Relaxed structures from a DFT study of Zn on Ga's site at the coherent twin boundary on (111) in GaP (F-43m); a rotation twin

They can include metastable forms, forms that only their symmetry keeps from distorting, and reference structures, such as a clean host or a free molecule. Many lattices were held, and may come from another functional. Learned potentials proposed many of the starting structures, and made any amorphous part.

A periodic cell with the fault and a point defect at one site (143 Ga, 144 P and 1 Zn atoms, charge -1), relaxed in r2SCAN:
288
Lattice="11.5961 -6.695 0 0 13.3901 0 0 0 37.8991" pbc="T T T"
Ga 9.663 -3.348 -0.001
Ga -0.001 0 0.002
Ga 3.864 0 -0.001
Ga 7.73 0 -0.001
Ga 1.931 3.347 -0.001
Ga 9.663 3.349 -0.001
Ga -0.001 6.693 -0.004
Ga 3.865 6.695 -0.001
Ga 7.731 6.695 -0.001
Ga 1.932 10.043 -0.001
P 9.665 -3.352 2.359
P 3.863 -0.003 2.36
P 7.731 -0.003 2.36
P 1.932 3.342 2.36
P 5.801 3.346 2.356
P 9.665 3.347 2.36
P 0 6.689 2.356
P 3.866 6.692 2.36
P 7.733 6.692 2.36
P 1.932 10.042 2.36
P 5.796 10.042 2.356
P 0 13.387 2.362
Ga 5.797 -1.117 3.154
Ga 9.664 -1.122 3.154
Ga 0.001 2.227 3.165
Ga 3.869 2.231 3.151
Ga 7.734 2.23 3.154
Ga 1.933 5.573 3.154
Ga 5.801 5.578 3.154
Ga 9.666 5.577 3.165
Ga 0.001 8.92 3.151
Ga 3.864 8.925 3.154
Ga 7.728 8.926 3.151
Ga 1.932 12.272 3.165
P 5.796 -1.119 5.514
P 9.665 -1.125 5.514
P 0.002 2.219 5.522
P 3.87 2.228 5.507
P 7.736 2.229 5.514
P 1.934 5.57 5.514
P 5.803 5.576 5.514
P 9.672 5.578 5.522
P 0.001 8.919 5.507
P 3.863 8.924 5.514
P 7.73 8.923 5.507
P 1.928 12.273 5.522
Ga 7.728 -2.238 6.303
Ga 1.944 1.117 6.335
Ga 5.801 1.116 6.303
Ga 9.669 1.108 6.303
Ga 0.002 4.449 6.309
Ga 3.872 4.457 6.303
Ga 7.741 4.463 6.309
Ga 1.931 7.803 6.303
Ga 5.799 7.811 6.303
Ga 9.656 7.811 6.335
Ga 0.002 11.143 6.335
Ga 3.859 11.158 6.309
P 7.728 -2.234 8.665
P 1.921 1.103 8.672
P 5.806 1.113 8.665
P 9.665 1.104 8.665
P 0.002 4.446 8.67
P 3.873 4.462 8.665
P 7.744 4.464 8.67
P 1.936 7.799 8.665
P 5.794 7.808 8.665
P 9.68 7.798 8.672
P 0.002 11.168 8.672
P 3.857 11.159 8.67
Ga 9.655 -3.38 9.439
Ga 3.85 0.018 9.439
Ga 7.733 -0.005 9.45
Ga 1.946 3.315 9.439
Ga 5.809 3.348 9.447
Ga 9.695 3.346 9.439
Ga 0.002 6.68 9.448
Ga 3.868 6.69 9.45
Ga 7.751 6.713 9.439
Ga 1.906 10.041 9.439
Ga 5.791 10.042 9.447
Zn 0.003 13.385 9.461
P 9.665 -3.361 11.829
P 3.86 0 11.829
P 7.733 -0.005 11.833
P 1.935 3.333 11.829
P 5.801 3.343 11.831
P 9.674 3.347 11.829
P 0.002 6.689 11.831
P 3.868 6.69 11.833
P 7.741 6.695 11.829
P 1.927 10.042 11.829
P 5.799 10.038 11.831
P 0.002 13.385 11.825
Ga 7.739 -2.241 12.612
Ga 1.908 1.096 12.622
Ga 5.793 1.108 12.612
Ga 9.666 1.118 12.612
Ga 0.002 4.452 12.607
Ga 3.862 4.454 12.612
Ga 7.738 4.462 12.607
Ga 1.934 7.813 12.612
Ga 5.807 7.803 12.612
Ga 9.692 7.791 12.622
Ga 0.002 11.184 12.622
Ga 3.862 11.157 12.606
P 7.731 -2.235 14.986
P 1.939 1.115 14.996
P 5.8 1.114 14.986
P 9.667 1.112 14.986
P 0.002 4.458 14.982
P 3.869 4.46 14.986
P 7.735 4.462 14.982
P 1.934 7.807 14.986
P 5.8 7.809 14.986
P 9.661 7.81 14.996
P 0.002 11.15 14.996
P 3.865 11.157 14.982
Ga 5.798 -1.119 15.767
Ga 9.666 -1.121 15.767
Ga 0.002 2.226 15.772
Ga 3.868 2.229 15.774
Ga 7.734 2.23 15.766
Ga 1.934 5.574 15.767
Ga 5.802 5.576 15.767
Ga 9.667 5.577 15.772
Ga 0.002 8.923 15.774
Ga 3.866 8.925 15.767
Ga 7.732 8.924 15.774
Ga 1.932 12.272 15.772
P 7.729 -4.463 18.147
P 1.935 -1.117 18.146
P 5.798 -1.116 18.141
P 9.664 -1.117 18.141
P 0.001 2.232 18.146
P 3.869 2.233 18.147
P 7.732 2.231 18.141
P 1.934 5.578 18.141
P 5.8 5.579 18.141
P 9.664 5.578 18.146
P 0.001 8.923 18.147
P 3.866 8.927 18.141
Ga 5.797 -3.347 18.929
Ga 9.664 -3.348 18.929
Ga 0.001 0 18.929
Ga 3.867 0 18.929
Ga 7.731 0 18.926
Ga 1.934 3.347 18.929
Ga 5.801 3.348 18.929
Ga 9.664 3.347 18.929
Ga 0.001 6.692 18.929
Ga 3.866 6.695 18.926
Ga 7.731 6.695 18.929
Ga 1.933 10.042 18.929
P 5.796 -3.345 21.301
P 9.663 -3.345 21.301
P 0 0.002 21.301
P 3.866 0.002 21.301
P 7.731 0.002 21.299
P 1.933 3.35 21.301
P 9.663 3.349 21.301
P 5.799 3.35 21.301
P 0 6.696 21.301
P 3.865 6.697 21.299
P 7.73 6.697 21.301
P 1.932 10.044 21.301
Ga 9.663 -5.577 22.088
Ga 3.864 -2.229 22.089
Ga 7.73 -2.229 22.087
Ga 1.932 1.118 22.088
Ga 5.798 1.118 22.087
Ga 9.663 1.118 22.087
Ga -0.001 4.465 22.089
Ga 3.865 4.466 22.087
Ga 7.731 4.466 22.088
Ga 1.932 7.813 22.087
Ga 5.797 7.813 22.087
Ga -0.001 11.161 22.087
P 9.662 -5.575 24.458
P 3.864 -2.227 24.459
P 7.729 -2.227 24.458
P 11.595 -2.228 24.459
P 1.931 1.12 24.458
P 5.797 1.12 24.458
P 9.662 1.12 24.458
P 3.864 4.468 24.458
P 7.73 4.468 24.459
P 11.595 4.468 24.458
P 1.931 7.815 24.458
P 5.796 7.815 24.458
Ga 7.729 -4.459 25.246
Ga 11.594 -4.459 25.247
Ga 1.931 -1.111 25.247
Ga 5.796 -1.111 25.247
Ga 9.662 -1.111 25.247
Ga 3.864 2.236 25.246
Ga 7.729 2.236 25.246
Ga 11.594 2.236 25.246
Ga 1.931 5.583 25.247
Ga 5.796 5.584 25.246
Ga 9.662 5.584 25.247
Ga 3.863 8.931 25.247
P 7.728 -4.457 27.614
P 11.594 -4.457 27.614
P 1.93 -1.11 27.614
P 5.795 -1.11 27.614
P 9.661 -1.11 27.614
P 3.863 2.238 27.614
P 7.728 2.238 27.614
P 11.594 2.238 27.614
P 1.93 5.585 27.614
P 5.796 5.585 27.614
P 9.661 5.585 27.614
P 3.863 8.933 27.614
Ga 11.593 -6.689 28.41
Ga 5.795 -3.341 28.41
Ga 9.661 -3.342 28.41
Ga 3.863 0.006 28.41
Ga 7.728 0.006 28.41
Ga 11.593 0.006 28.41
Ga 1.93 3.353 28.41
Ga 5.795 3.354 28.41
Ga 9.661 3.354 28.41
Ga 3.863 6.701 28.41
Ga 7.728 6.701 28.41
Ga 1.93 10.049 28.41
P 11.593 -6.688 30.788
P 5.795 -3.341 30.789
P 9.66 -3.341 30.789
P 3.862 0.007 30.789
P 7.728 0.007 30.789
P 11.593 0.007 30.789
P 1.93 3.354 30.789
P 5.795 3.354 30.789
P 9.66 3.354 30.789
P 3.862 6.702 30.789
P 7.728 6.702 30.789
P 1.929 10.049 30.789
Ga 7.728 -4.457 31.583
Ga 11.593 -4.457 31.583
Ga 1.93 -1.109 31.583
Ga 5.795 -1.109 31.583
Ga 9.66 -1.109 31.583
Ga 3.862 2.238 31.583
Ga 7.728 2.238 31.583
Ga 11.593 2.238 31.583
Ga 1.93 5.586 31.583
Ga 5.795 5.586 31.583
Ga 9.661 5.586 31.583
Ga 3.862 8.933 31.583
P 7.728 -4.46 33.947
P 11.594 -4.46 33.946
P 1.93 -1.112 33.946
P 5.796 -1.112 33.946
P 9.661 -1.112 33.946
P 3.863 2.235 33.947
P 7.728 2.235 33.946
P 11.594 2.236 33.947
P 1.93 5.583 33.946
P 5.795 5.583 33.946
P 9.661 5.583 33.946
P 3.863 8.93 33.946
Ga 9.661 -5.576 34.74
Ga 3.863 -2.228 34.739
Ga 7.729 -2.228 34.74
Ga 11.594 -2.229 34.739
Ga 1.93 1.119 34.74
Ga 5.796 1.119 34.74
Ga 9.661 1.12 34.74
Ga 3.863 4.467 34.74
Ga 7.729 4.467 34.739
Ga 11.594 4.467 34.74
Ga 1.931 7.815 34.74
Ga 5.796 7.814 34.74
P 9.663 -5.579 37.103
P 3.863 -2.231 37.101
P 7.73 -2.231 37.103
P 11.595 -2.232 37.101
P 1.931 1.116 37.103
P 5.796 1.116 37.103
P 9.662 1.117 37.103
P 3.864 4.463 37.103
P 7.731 4.464 37.101
P 1.932 7.811 37.103
P 5.797 7.811 37.103
P -0.001 11.159 37.103
Ga 5.796 -3.346 37.895
Ga 5.799 3.349 37.895

A periodic cell with the fault and a point defect at one site (143 Ga, 144 P and 1 Zn atoms, charge -1), relaxed in r2SCAN:
288
Lattice="11.5961 -6.695 0 0 13.3901 0 0 0 37.8991" pbc="T T T"
Ga 9.661 -3.348 -0.004
Ga 3.862 0 -0.003
Ga 1.929 3.347 -0.003
Ga 5.794 3.347 -0.004
Ga 11.593 6.695 -0.003
Ga 1.929 10.043 -0.004
P 5.797 -3.346 2.358
P 9.663 -3.347 2.359
P -0.001 0.001 2.359
P 3.864 0.001 2.359
P 7.729 0.001 2.358
P 1.932 3.348 2.359
P 5.796 3.348 2.359
P 9.663 3.349 2.358
P -0.001 6.695 2.358
P 3.864 6.695 2.358
P 7.73 6.696 2.358
P 1.932 10.044 2.359
Ga 7.73 -4.462 3.152
Ga 1.932 -1.114 3.156
Ga 5.797 -1.115 3.154
Ga 9.662 -1.115 3.152
Ga 0 2.232 3.156
Ga 3.864 2.232 3.156
Ga 7.731 2.233 3.152
Ga 1.932 5.58 3.154
Ga 5.798 5.58 3.152
Ga 9.663 5.58 3.154
Ga 0 8.927 3.152
Ga 3.865 8.927 3.152
P 7.732 -4.461 5.512
P 1.934 -1.112 5.517
P 5.799 -1.114 5.514
P 9.664 -1.115 5.512
P 0.004 2.232 5.517
P 3.865 2.232 5.517
P 7.732 2.234 5.512
P 1.934 5.58 5.514
P 5.8 5.581 5.512
P 9.666 5.581 5.514
P 0.002 8.928 5.512
P 3.866 8.928 5.512
Ga 9.665 -5.576 6.31
Ga 3.866 -2.231 6.31
Ga 7.732 -2.23 6.309
Ga 1.934 1.117 6.329
Ga 5.8 1.119 6.31
Ga 9.665 1.117 6.306
Ga 0 4.464 6.31
Ga 3.868 4.464 6.31
Ga 7.733 4.465 6.308
Ga 1.934 7.812 6.308
Ga 5.8 7.812 6.306
Ga 0.003 11.159 6.31
P 9.668 -5.578 8.666
P 3.868 -2.228 8.666
P 7.734 -2.23 8.668
P 1.936 1.118 8.681
P 5.8 1.117 8.666
P 9.666 1.118 8.666
P 0.004 4.465 8.666
P 3.868 4.465 8.666
P 7.733 4.465 8.668
P 1.936 7.813 8.668
P 5.801 7.813 8.666
P 0.003 11.162 8.666
Ga 5.799 -3.345 9.464
Ga 9.669 -3.347 9.467
Ga 3.874 -0.001 9.492
Ga 7.733 0.003 9.464
Ga 5.799 3.348 9.467
Ga 9.669 3.35 9.464
Ga 1.936 3.356 9.492
Ga 0.003 6.695 9.464
Ga 3.869 6.695 9.464
Ga 7.735 6.699 9.464
Ga 11.594 6.694 9.492
Ga 1.936 10.047 9.467
P 5.807 -3.35 11.839
P 9.677 -3.352 11.841
P 0.015 0.008 11.842
P 3.858 0.008 11.842
P 7.741 0 11.839
P 1.936 3.336 11.842
P 5.792 3.343 11.841
P 9.662 3.345 11.839
P 0.002 6.703 11.839
P 3.871 6.703 11.839
P 7.728 6.695 11.839
P 1.936 10.056 11.841
Ga 3.88 -2.203 12.608
Ga 7.743 -2.235 12.616
Zn 1.937 1.118 12.625
Ga 5.784 1.095 12.608
Ga 9.667 1.117 12.621
Ga 0.032 4.461 12.608
Ga 3.84 4.461 12.608
Ga 7.725 4.46 12.616
Ga 11.589 4.492 12.608
Ga 1.936 7.823 12.616
Ga 5.802 7.813 12.621
Ga 9.685 7.79 12.608
P 9.674 -5.576 14.984
P 3.863 -2.225 14.984
P 7.734 -2.231 14.987
P 1.936 1.117 14.975
P 5.794 1.119 14.984
P 9.667 1.117 14.991
P 0.005 4.457 14.984
P 3.867 4.457 14.984
P 7.733 4.464 14.987
P 1.936 7.813 14.987
P 5.801 7.812 14.991
P 0.009 11.165 14.984
Ga 7.741 -4.466 15.766
Ga 1.936 -1.084 15.772
Ga 5.797 -1.112 15.764
Ga 9.673 -1.12 15.766
Ga 0.03 2.217 15.772
Ga 3.841 2.217 15.772
Ga 7.726 2.229 15.766
Ga 1.936 5.575 15.764
Ga 5.794 5.575 15.766
Ga 9.671 5.583 15.764
Ga 0.004 8.936 15.766
Ga 3.867 8.936 15.766
P 7.733 -4.462 18.142
P 11.594 -4.461 18.149
P 5.799 -1.115 18.141
P 9.665 -1.116 18.142
P 3.872 2.235 18.149
P 7.733 2.233 18.142
P 1.935 5.578 18.141
P 5.801 5.579 18.142
P 9.667 5.58 18.141
P 0.003 8.926 18.142
P 3.867 8.927 18.142
P 1.935 12.269 18.149
Ga 5.799 -3.347 18.924
Ga 9.665 -3.348 18.93
Ga 0.004 0.002 18.927
Ga 3.864 0.002 18.927
Ga 7.731 0 18.924
Ga 1.935 3.344 18.926
Ga 5.8 3.348 18.93
Ga 9.666 3.348 18.924
Ga 0.002 6.694 18.924
Ga 3.867 6.694 18.924
Ga 7.734 6.695 18.924
Ga 1.934 10.042 18.93
P 5.798 -3.348 21.299
P 9.662 -3.347 21.303
P 0 -0.001 21.301
P 3.866 -0.001 21.301
P 7.731 -0.001 21.299
P 1.933 3.348 21.301
P 5.801 3.348 21.303
P 9.664 3.347 21.299
P 0 6.694 21.299
P 3.866 6.694 21.299
P 7.731 6.695 21.299
P 1.933 10.039 21.303
Ga 9.664 -5.58 22.085
Ga 3.865 -2.233 22.085
Ga 7.729 -2.232 22.086
Ga 1.933 1.115 22.085
Ga 5.798 1.115 22.085
Ga 9.664 1.115 22.084
Ga 0 4.462 22.085
Ga 3.866 4.462 22.085
Ga 7.733 4.463 22.086
Ga 1.933 7.808 22.086
Ga 5.798 7.81 22.084
Ga 0 11.157 22.085
P 7.728 -2.233 24.458
P 11.594 -2.233 24.458
P 1.931 1.114 24.457
P 5.797 1.114 24.458
P 9.662 1.114 24.456
P 3.864 4.462 24.458
P 7.73 4.462 24.458
P 11.595 4.461 24.458
P 1.931 7.808 24.458
P 5.797 7.809 24.456
P 9.662 7.809 24.458
P 3.864 11.156 24.458
Ga 11.594 -4.465 25.244
Ga 5.796 -1.117 25.245
Ga 9.661 -1.117 25.244
Ga 3.864 2.23 25.244
Ga 7.729 2.23 25.244
Ga 11.594 2.23 25.244
Ga 1.931 5.577 25.245
Ga 5.797 5.578 25.244
Ga 9.662 5.578 25.245
Ga 3.864 8.925 25.244
Ga 7.729 8.925 25.244
Ga 1.931 12.273 25.244
P 11.594 -4.465 27.613
P 5.795 -1.118 27.614
P 9.661 -1.118 27.613
P 3.863 2.23 27.613
P 7.729 2.23 27.613
P 11.594 2.23 27.613
P 1.93 5.577 27.614
P 5.796 5.577 27.613
P 9.661 5.577 27.614
P 3.863 8.925 27.613
P 7.728 8.925 27.613
P 1.93 12.272 27.613
Ga 9.661 -3.349 28.407
Ga 3.862 -0.002 28.408
Ga 7.728 -0.002 28.408
Ga 11.593 -0.002 28.408
Ga 1.93 3.345 28.408
Ga 5.795 3.346 28.407
Ga 9.661 3.346 28.408
Ga 3.863 6.693 28.408
Ga 7.728 6.693 28.408
Ga 11.594 6.693 28.408
Ga 1.93 10.041 28.407
Ga 5.795 10.041 28.408
P 9.659 -3.349 30.788
P 3.861 -0.001 30.788
P 7.727 -0.001 30.788
P 11.592 -0.002 30.788
P 1.928 3.346 30.788
P 5.794 3.346 30.788
P 9.659 3.346 30.788
P 3.861 6.694 30.788
P 7.726 6.694 30.788
P 11.592 6.694 30.788
P 1.928 10.041 30.788
P 5.794 10.041 30.788
Ga 11.592 -4.465 31.58
Ga 5.794 -1.117 31.58
Ga 9.659 -1.117 31.58
Ga 3.861 2.23 31.58
Ga 7.726 2.23 31.58
Ga 11.592 2.23 31.58
Ga 1.928 5.578 31.58
Ga 5.794 5.578 31.58
Ga 9.659 5.578 31.58
Ga 3.861 8.925 31.58
Ga 7.727 8.925 31.58
Ga 1.928 12.273 31.58
P 11.591 -4.464 33.945
P 5.793 -1.117 33.946
P 9.659 -1.117 33.945
P 3.86 2.231 33.945
P 7.726 2.231 33.945
P 11.591 2.231 33.945
P 1.928 5.578 33.946
P 5.793 5.578 33.946
P 9.658 5.578 33.945
P 3.86 8.926 33.946
P 7.726 8.926 33.946
P 1.928 12.273 33.945
Ga 7.726 -2.232 34.737
Ga 11.591 -2.232 34.737
Ga 1.928 1.115 34.737
Ga 5.793 1.115 34.737
Ga 9.659 1.115 34.737
Ga 3.86 4.463 34.737
Ga 7.726 4.463 34.737
Ga 11.591 4.463 34.737
Ga 1.928 7.81 34.737
Ga 5.793 7.81 34.737
Ga 9.659 7.81 34.737
Ga 3.861 11.158 34.737
P 7.728 -2.232 37.102
P 11.593 -2.232 37.102
P 1.929 1.116 37.102
P 5.794 1.116 37.102
P 9.66 1.116 37.101
P 3.862 4.463 37.102
P 7.727 4.463 37.102
P 11.593 4.464 37.102
P 1.929 7.811 37.102
P 5.795 7.811 37.102
P 9.66 7.811 37.102
P 3.862 11.159 37.102
Ga 7.727 0 37.895
Ga 11.593 0 37.895
Ga 9.66 3.348 37.895
Ga 3.862 6.695 37.895
Ga 7.728 6.695 37.895
Ga 5.795 10.043 37.895

A periodic cell with the fault and a point defect at one site (143 Ga, 144 P and 1 Zn atoms, charge -1), relaxed in r2SCAN:
288
Lattice="11.5961 -6.695 0 0 13.3901 0 0 0 37.8991" pbc="T T T"
Ga -0.001 0.001 0.01
Ga 3.861 0.001 0.01
Ga 7.726 0.001 -0.001
Ga 11.594 -0.002 -0.001
Ga 1.93 3.346 0.01
Ga 9.663 3.349 -0.001
Ga 3.863 6.693 -0.001
Ga 7.73 6.696 -0.001
Ga 1.93 10.039 -0.004
Ga 5.793 10.044 -0.001
P 9.66 -3.347 2.352
P 0.006 0.003 2.367
P 3.858 0.003 2.367
P 7.727 0.001 2.36
P 1.932 3.339 2.367
P 5.8 3.348 2.352
P 9.666 3.348 2.36
P -0.001 6.69 2.36
P 3.865 6.69 2.36
P 7.734 6.696 2.36
P 1.932 10.038 2.352
P 5.794 10.043 2.36
Ga 7.73 -4.46 3.149
Ga 9.659 -1.119 3.149
Ga 7.731 2.235 3.149
Ga 5.802 5.576 3.149
Ga 0.003 8.922 3.149
Ga 3.861 8.922 3.15
Ga 11.586 -4.459 3.18
Ga 5.79 -1.112 3.154
Ga 3.875 2.236 3.179
Ga 1.933 5.568 3.155
Ga 9.671 5.583 3.155
Ga 1.932 12.262 3.179
P 1.934 -1.102 5.518
P 5.79 -1.112 5.516
P 9.66 -1.115 5.513
P 0.015 2.222 5.518
P 3.854 2.222 5.518
P 7.738 2.232 5.513
P 1.934 5.566 5.517
P 5.804 5.581 5.513
P 9.674 5.583 5.517
P 0.001 8.919 5.513
P 3.867 8.919 5.513
P 7.727 8.927 5.513
Ga 9.683 -5.558 6.281
Ga 11.587 -2.261 6.281
Ga 7.723 -2.229 6.289
Zn 1.935 1.114 6.297
Ga 5.782 1.137 6.281
Ga 9.665 1.114 6.291
Ga 3.878 4.434 6.281
Ga 7.741 4.466 6.29
Ga 1.934 7.799 6.29
Ga 5.8 7.809 6.291
Ga 0.03 11.161 6.281
Ga 3.838 11.161 6.281
P 1.936 1.113 8.647
P 9.674 -5.583 8.657
P 3.866 -2.227 8.657
P 7.733 -2.234 8.661
P 5.793 1.112 8.658
P 9.667 1.113 8.661
P 0.008 4.455 8.657
P 3.863 4.455 8.657
P 7.734 4.461 8.661
P 1.936 7.807 8.661
P 5.801 7.809 8.661
P 0.005 11.163 8.657
Ga 9.671 -3.352 9.443
Ga 5.794 -3.346 9.443
Ga 0.03 0.013 9.45
Ga 7.727 0.002 9.443
Ga 5.797 3.343 9.443
Ga 9.674 3.349 9.443
Ga 0.003 6.684 9.443
Ga 3.869 6.684 9.443
Ga 7.741 6.697 9.443
Ga 1.936 10.045 9.443
Ga 3.841 0.013 9.45
Ga 1.936 3.314 9.45
P 9.668 -3.351 11.832
P 5.801 -3.35 11.831
P 3.873 -0.005 11.839
P 7.734 -0.002 11.831
P 1.937 3.348 11.839
P 5.802 3.344 11.832
P 9.668 3.345 11.831
P 0.004 6.691 11.831
P 3.87 6.692 11.831
P 7.735 6.693 11.831
P 1.937 10.041 11.832
P 0.001 13.386 11.839
Ga 9.668 -5.583 12.619
Ga 3.869 -2.233 12.62
Ga 7.735 -2.235 12.614
Ga 1.937 1.113 12.616
Ga 5.801 1.112 12.619
Ga 9.667 1.113 12.614
Ga 0.005 4.46 12.619
Ga 3.868 4.46 12.619
Ga 7.734 4.46 12.614
Ga 1.937 7.809 12.614
Ga 5.802 7.808 12.614
Ga 0.004 11.157 12.619
P 9.666 -5.58 14.991
P 7.734 -2.233 14.987
P 1.937 1.114 14.989
P 5.803 1.115 14.991
P 9.667 1.114 14.987
P 0.002 4.462 14.991
P 3.871 4.462 14.991
P 7.735 4.462 14.987
P 1.937 7.808 14.987
P 5.802 7.809 14.987
P 0.004 11.155 14.991
P 3.869 11.155 14.991
Ga 7.734 -4.464 15.773
Ga 1.936 -1.117 15.773
Ga 5.802 -1.117 15.772
Ga 9.666 -1.117 15.773
Ga 0.004 2.23 15.773
Ga 3.869 2.23 15.773
Ga 7.735 2.231 15.773
Ga 1.936 5.577 15.772
Ga 5.803 5.578 15.773
Ga 9.668 5.578 15.772
Ga 0.004 8.924 15.773
Ga 3.869 8.924 15.773
P 7.733 -4.464 18.145
P 1.936 -1.117 18.145
P 5.801 -1.116 18.145
P 9.665 -1.116 18.145
P 0.003 2.231 18.145
P 3.869 2.231 18.145
P 7.734 2.232 18.145
P 1.936 5.578 18.145
P 5.802 5.579 18.145
P 9.666 5.579 18.145
P 0.003 8.925 18.145
P 3.868 8.925 18.145
Ga 5.8 -3.348 18.931
Ga 9.666 -3.348 18.931
Ga 0.002 -0.001 18.931
Ga 3.868 -0.001 18.931
Ga 7.733 0 18.931
Ga 1.935 3.347 18.931
Ga 5.801 3.347 18.931
Ga 9.667 3.347 18.931
Ga 0.002 6.694 18.931
Ga 3.868 6.694 18.931
Ga 7.734 6.695 18.931
Ga 1.935 10.041 18.931
P 5.799 -3.347 21.302
P 9.664 -3.347 21.302
P 0.001 0.001 21.302
P 3.866 0.001 21.302
P 7.731 0.001 21.302
P 1.933 3.348 21.302
P 5.799 3.348 21.301
P 9.664 3.348 21.302
P 0.001 6.695 21.302
P 3.866 6.695 21.302
P 7.732 6.696 21.302
P 1.933 10.043 21.302
Ga 9.664 -5.578 22.09
Ga 3.866 -2.231 22.09
Ga 7.731 -2.231 22.09
Ga 1.933 1.117 22.09
Ga 5.798 1.117 22.09
Ga 9.664 1.117 22.09
Ga 0 4.464 22.09
Ga 3.866 4.464 22.09
Ga 7.731 4.464 22.09
Ga 1.933 7.811 22.09
Ga 5.798 7.812 22.09
Ga 0.001 11.159 22.09
P 9.662 -5.578 24.459
P 3.864 -2.23 24.459
P 7.729 -2.23 24.459
P 11.595 -2.23 24.459
P 1.931 1.117 24.459
P 5.797 1.117 24.459
P 9.662 1.117 24.459
P 3.864 4.465 24.459
P 7.729 4.465 24.459
P 11.595 4.465 24.459
P 1.931 7.812 24.459
P 5.797 7.812 24.459
Ga 7.729 -4.462 25.249
Ga 11.594 -4.462 25.249
Ga 1.931 -1.115 25.249
Ga 5.796 -1.115 25.249
Ga 9.662 -1.115 25.249
Ga 3.864 2.233 25.249
Ga 7.729 2.233 25.249
Ga 11.594 2.233 25.249
Ga 1.931 5.58 25.249
Ga 5.796 5.58 25.249
Ga 9.662 5.58 25.249
Ga 3.863 8.928 25.249
P 7.728 -4.462 27.615
P 11.593 -4.461 27.615
P 1.93 -1.114 27.615
P 5.795 -1.114 27.615
P 9.661 -1.114 27.615
P 3.863 2.234 27.615
P 7.728 2.234 27.615
P 11.593 2.234 27.615
P 1.93 5.581 27.615
P 5.795 5.581 27.615
P 9.661 5.581 27.615
P 3.862 8.929 27.615
Ga 11.593 -6.693 28.413
Ga 5.795 -3.346 28.413
Ga 9.66 -3.346 28.413
Ga 3.862 0.002 28.413
Ga 7.728 0.002 28.413
Ga 11.593 0.002 28.413
Ga 1.93 3.349 28.413
Ga 5.795 3.349 28.413
Ga 9.66 3.349 28.413
Ga 3.862 6.697 28.413
Ga 7.728 6.697 28.413
Ga 1.93 10.044 28.413
P 11.592 -6.693 30.789
P 5.794 -3.345 30.79
P 9.659 -3.345 30.79
P 3.861 0.002 30.789
P 7.727 0.002 30.79
P 11.592 0.002 30.79
P 1.928 3.349 30.789
P 5.794 3.35 30.79
P 9.659 3.35 30.79
P 3.861 6.697 30.79
P 7.726 6.697 30.79
P 1.928 10.045 30.79
Ga 7.727 -4.461 31.586
Ga 11.592 -4.461 31.586
Ga 1.929 -1.113 31.586
Ga 5.793 -1.113 31.585
Ga 9.659 -1.114 31.586
Ga 3.861 2.234 31.586
Ga 7.727 2.234 31.586
Ga 11.592 2.234 31.586
Ga 1.929 5.581 31.585
Ga 5.794 5.581 31.586
Ga 9.66 5.582 31.585
Ga 3.861 8.929 31.586
P 7.727 -4.462 33.948
P 11.592 -4.462 33.948
P 1.928 -1.114 33.948
P 5.793 -1.114 33.946
P 9.659 -1.114 33.948
P 3.86 2.233 33.948
P 7.726 2.233 33.948
P 11.592 2.234 33.948
P 1.928 5.58 33.946
P 5.793 5.581 33.948
P 9.66 5.582 33.946
P 3.861 8.929 33.948
Ga 9.66 -5.578 34.743
Ga 3.861 -2.229 34.743
Ga 7.725 -2.229 34.74
Ga 11.593 -2.23 34.743
Ga 1.928 1.118 34.746
Ga 5.793 1.117 34.743
Ga 9.659 1.118 34.743
Ga 3.861 4.464 34.743
Ga 7.728 4.466 34.74
Ga 11.592 4.466 34.743
Ga 1.928 7.811 34.74
Ga 5.794 7.813 34.743
P 9.663 -5.579 37.104
P 3.861 -2.23 37.104
P 7.725 -2.23 37.1
P 11.594 -2.233 37.104
P 1.93 1.116 37.106
P 5.793 1.116 37.104
P 9.661 1.116 37.104
P 3.862 4.462 37.104
P 7.731 4.465 37.1
P 11.595 4.465 37.104
P 1.93 7.808 37.1
P 5.795 7.811 37.104
Ga 9.658 -3.345 37.895
Ga 5.799 3.35 37.895
